Relaxed surfaces of CaNdCo2 (R3m)

Miller indices refer to the conventional cell with roughly a = 4.0 Å, c = 22.3 Å. A slab's termination, or an adsorbate's site, needn't be the most stable one. Unless it was free, the lattice is the bulk crystal's, which may come from another functional.

A (0001) slab (2 Ca, 4 Co and 2 Nd atoms, net moment 0.1 μB), relaxed in r2SCAN with the first 2 atoms held:
8
Lattice="3.9505 0 0 -1.9753 3.4213 0 0 0 26.8522" pbc="T T F"
Nd 0 2.281 11.666
Ca 1.975 1.14 15.187
Ca 0 2.281 7.82
Co 0 0 9.752
Co 1.975 1.14 9.754
Co 0 0 17.24
Co 0 2.281 17.232
Nd 1.975 1.14 19.056
